Relaxed crystal structures

GaTiO3 (P-31m), relaxed in r2SCAN:
{"group": "P-31m", "cell": {"a": 5.025, "c": 6.121}, "sites": [["Ga", "2e", 0, 0, 0.3038], ["Ti", "2c", "1/3", "2/3", 0], ["O", "6k", 0.3449, 0, 0.1718]]}

GaTiO3 (P-3), relaxed in r2SCAN:
{"group": "P-3", "cell": {"a": 5.027, "c": 6.126}, "sites": [["Ga", "2c", 0, 0, 0.304], ["Ti", "2d", "1/3", "2/3", 0.0191], ["O", "6g", 0.3451, 0.0009, 0.1721]]}
